Relaxed structures: Pnnm Pd2B(101) on Fm-3m Cu(111)

3 cells of Pd2B(101) on 16 of Cu(111), with [010] along [10-1]; the film is strained by +3.1% and −1.7% in the plane and −0.6% along its normal. The learned potential PET-MAD placed the film on the substrate, for up to three pairs of terminations. DFT then relaxed up to 6 Å on each side of the interface, with the rest of the substrate held and the rest of the film rigid, and the same atoms of each slab alone.

The interface (30 B, 96 Cu and 60 Pd atoms), relaxed in r2SCAN+rVV10:
186
Lattice="5.0479 0 0 0 17.4863 0 0 0 38.4" pbc="T T F"
Cu 1.262 0.724 7.663
Cu 3.787 0.724 7.663
Cu 0.001 2.909 7.663
Cu 2.525 2.909 7.663
Cu 1.262 5.095 7.663
Cu 3.787 5.095 7.663
Cu 0.001 7.281 7.663
Cu 2.525 7.281 7.663
Cu 1.262 9.467 7.663
Cu 3.787 9.467 7.663
Cu 0.001 11.653 7.663
Cu 2.525 11.653 7.663
Cu 1.262 13.838 7.663
Cu 3.787 13.838 7.663
Cu 0.001 16.024 7.663
Cu 2.525 16.024 7.663
Cu 0 1.452 9.691
Cu 2.524 1.452 9.691
Cu 1.262 3.638 9.691
Cu 3.786 3.638 9.691
Cu 0 5.824 9.691
Cu 2.524 5.824 9.691
Cu 1.262 8.009 9.691
Cu 3.786 8.009 9.691
Cu 0 10.195 9.691
Cu 2.524 10.195 9.691
Cu 1.262 12.381 9.691
Cu 3.786 12.381 9.691
Cu 0 14.567 9.691
Cu 2.524 14.567 9.691
Cu 1.262 16.752 9.691
Cu 3.786 16.752 9.691
Cu 0.005 0.002 11.723
Cu 2.529 0.002 11.723
Cu 1.267 2.188 11.723
Cu 3.791 2.188 11.723
Cu 0.005 4.374 11.723
Cu 2.529 4.374 11.723
Cu 1.267 6.559 11.723
Cu 3.791 6.559 11.723
Cu 0.005 8.745 11.723
Cu 2.529 8.745 11.723
Cu 1.267 10.931 11.723
Cu 3.791 10.931 11.723
Cu 0.005 13.117 11.723
Cu 2.529 13.117 11.723
Cu 1.267 15.303 11.723
Cu 3.791 15.303 11.723
Cu 1.282 0.739 13.758
Cu 3.802 0.721 13.769
Cu 2.522 2.914 13.782
Cu 5.038 2.925 13.776
Cu 1.236 5.094 13.775
Cu 3.76 5.099 13.791
Cu 2.49 7.271 13.759
Cu 5.028 7.285 13.767
Cu 1.252 9.463 13.768
Cu 3.773 9.483 13.758
Cu 0.018 11.668 13.776
Cu 2.533 11.658 13.782
Cu 1.294 13.842 13.792
Cu 3.818 13.839 13.775
Cu 0.027 16.029 13.766
Cu 2.564 16.015 13.76
Cu 3.692 8.018 15.747
Cu 1.359 16.759 15.749
Cu 2.594 1.435 15.842
Cu 0.036 1.473 15.799
Cu 1.267 3.633 15.839
Cu 4.999 5.852 15.825
Cu 2.455 10.177 15.839
Cu 5.017 10.217 15.797
Cu 3.786 12.379 15.837
Cu 0.051 14.596 15.825
Cu 3.826 16.74 15.849
Cu 3.77 3.634 15.884
Cu 2.451 5.795 15.851
Cu 1.224 7.997 15.851
Cu 1.283 12.376 15.886
Cu 2.599 14.538 15.853
Cu 4.848 8.727 17.698
Cu 0.196 17.466 17.698
Cu 1.409 2.15 17.81
Cu 0.021 4.449 17.812
Cu 3.638 6.625 17.783
Cu 3.637 10.891 17.798
Cu 5.032 13.194 17.812
Cu 1.406 15.361 17.789
Cu 2.648 0.007 18.034
Cu 3.906 2.161 17.986
Cu 2.559 4.359 18.041
Cu 1.201 6.583 17.995
Cu 2.39 8.753 18.04
Cu 1.141 10.907 17.997
Cu 2.495 13.099 18.042
Cu 3.841 15.325 17.994
B 1.372 5.053 19.62
B 3.715 7.94 19.564
B 3.647 13.803 19.641
B 1.302 16.687 19.553
Pd 0.445 3.115 19.891
Pd 4.566 11.864 19.883
Pd 4.456 0.141 19.977
Pd 4.592 5.988 19.963
Pd 0.564 8.871 19.987
Pd 0.43 14.735 19.968
B 3.673 2.076 20.107
B 1.329 10.811 20.12
Pd 1.962 0.954 20.645
Pd 2.13 6.777 20.647
Pd 3.054 9.704 20.642
Pd 2.888 15.533 20.646
Pd 2.906 3.92 20.726
Pd 2.103 12.658 20.726
Pd 4.457 1.944 22.145
Pd 0.534 10.691 22.145
Pd 0.55 4.822 22.164
Pd 4.445 7.71 22.154
Pd 4.445 13.567 22.158
Pd 0.548 16.457 22.155
B 1.211 0.891 22.64
B 1.223 6.755 22.607
B 3.783 9.632 22.643
B 3.773 15.498 22.613
B 3.775 3.874 22.665
B 1.221 12.62 22.661
Pd 2.016 2.735 23.316
Pd 2.977 5.688 23.325
Pd 1.987 8.598 23.293
Pd 2.978 11.478 23.318
Pd 2.016 14.433 23.323
Pd 3.004 17.34 23.297
Pd 0.462 0.786 24.614
Pd 4.534 3.701 24.614
Pd 0.462 6.615 24.614
Pd 4.534 9.529 24.614
Pd 0.462 12.443 24.614
Pd 4.534 15.358 24.614
B 1.236 2.664 25.256
B 3.759 5.581 25.258
B 1.236 8.493 25.256
B 3.759 11.41 25.258
B 1.236 14.321 25.256
B 3.759 17.239 25.258
Pd 2.986 1.629 25.901
Pd 2.01 4.543 25.899
Pd 2.986 7.458 25.901
Pd 2.01 10.372 25.899
Pd 2.986 13.287 25.901
Pd 2.01 16.201 25.899
Pd 0.476 2.565 27.202
Pd 4.526 5.483 27.201
Pd 0.476 8.393 27.202
Pd 4.526 11.311 27.201
Pd 0.476 14.222 27.202
Pd 4.526 17.14 27.201
B 3.753 1.512 27.854
B 1.244 4.423 27.854
B 3.753 7.341 27.854
B 1.244 10.252 27.854
B 3.753 13.17 27.854
B 1.244 16.081 27.854
Pd 1.957 0.495 28.434
Pd 3.046 3.412 28.435
Pd 1.957 6.324 28.434
Pd 3.046 9.241 28.435
Pd 1.957 12.152 28.434
Pd 3.046 15.069 28.435
Pd 4.541 1.42 29.811
Pd 0.456 4.336 29.809
Pd 4.541 7.249 29.811
Pd 0.456 10.164 29.809
Pd 4.541 13.077 29.811
Pd 0.456 15.993 29.809
B 1.224 0.345 30.463
B 3.774 3.259 30.466
B 1.224 6.174 30.463
B 3.774 9.088 30.466
B 1.224 12.003 30.463
B 3.774 14.917 30.466
Pd 1.97 2.25 30.806
Pd 3.024 5.161 30.808
Pd 1.97 8.079 30.806
Pd 3.024 10.99 30.808
Pd 1.97 13.908 30.806
Pd 3.024 16.819 30.808

The strained slab of Pnnm Pd2B(101) alone (30 B and 60 Pd atoms), relaxed in r2SCAN+rVV10:
90
Lattice="5.0479 0 0 0 17.4863 0 0 0 25.6" pbc="T T F"
Pd 4.49 0.132 7.243
Pd 0.492 3.047 7.242
Pd 4.49 5.961 7.243
Pd 0.493 8.875 7.244
Pd 4.49 11.79 7.242
Pd 0.492 14.704 7.243
B 3.749 2.055 7.573
B 1.234 4.969 7.573
B 3.749 7.884 7.573
B 1.234 10.798 7.573
B 3.749 13.712 7.573
B 1.234 16.627 7.573
Pd 2.012 0.981 8.237
Pd 2.97 3.894 8.237
Pd 2.012 6.809 8.237
Pd 2.971 9.724 8.237
Pd 2.012 12.638 8.237
Pd 2.97 15.552 8.237
Pd 4.478 1.899 9.6
Pd 0.505 4.812 9.601
Pd 4.477 7.727 9.601
Pd 0.505 10.641 9.601
Pd 4.478 13.556 9.601
Pd 0.506 16.469 9.601
B 1.232 0.882 10.2
B 3.75 3.798 10.2
B 1.231 6.711 10.2
B 3.75 9.626 10.2
B 1.232 12.54 10.2
B 3.75 15.455 10.2
Pd 1.994 2.734 10.853
Pd 2.988 5.65 10.853
Pd 1.993 8.563 10.853
Pd 2.988 11.478 10.853
Pd 1.994 14.392 10.853
Pd 2.989 17.308 10.853
Pd 0.454 0.75 12.157
Pd 4.526 3.665 12.158
Pd 0.454 6.579 12.157
Pd 4.526 9.494 12.158
Pd 0.454 12.407 12.157
Pd 4.526 15.322 12.158
B 1.228 2.628 12.8
B 3.752 5.545 12.801
B 1.228 8.457 12.8
B 3.752 11.374 12.801
B 1.228 14.286 12.8
B 3.752 17.203 12.801
Pd 2.978 1.593 13.444
Pd 2.002 4.507 13.442
Pd 2.978 7.422 13.444
Pd 2.002 10.336 13.442
Pd 2.978 13.251 13.444
Pd 2.002 16.165 13.442
Pd 0.468 2.529 14.745
Pd 4.518 5.447 14.745
Pd 0.468 8.358 14.745
Pd 4.518 11.276 14.745
Pd 0.468 14.187 14.745
Pd 4.518 17.104 14.745
B 3.745 1.477 15.398
B 1.236 4.387 15.397
B 3.745 7.305 15.398
B 1.236 10.216 15.397
B 3.745 13.134 15.398
B 1.236 16.045 15.397
Pd 1.949 0.459 15.978
Pd 3.038 3.376 15.978
Pd 1.949 6.288 15.978
Pd 3.038 9.205 15.978
Pd 1.949 12.117 15.978
Pd 3.038 15.034 15.978
Pd 4.533 1.384 17.355
Pd 0.448 4.3 17.352
Pd 4.533 7.213 17.355
Pd 0.448 10.129 17.352
Pd 4.533 13.042 17.355
Pd 0.448 15.957 17.352
B 1.216 0.309 18.006
B 3.766 3.224 18.009
B 1.216 6.138 18.006
B 3.766 9.052 18.009
B 1.216 11.967 18.006
B 3.766 14.881 18.009
Pd 1.962 2.214 18.349
Pd 1.962 8.043 18.349
Pd 1.962 13.872 18.349
Pd 3.016 5.126 18.351
Pd 3.016 10.954 18.351
Pd 3.016 16.783 18.351
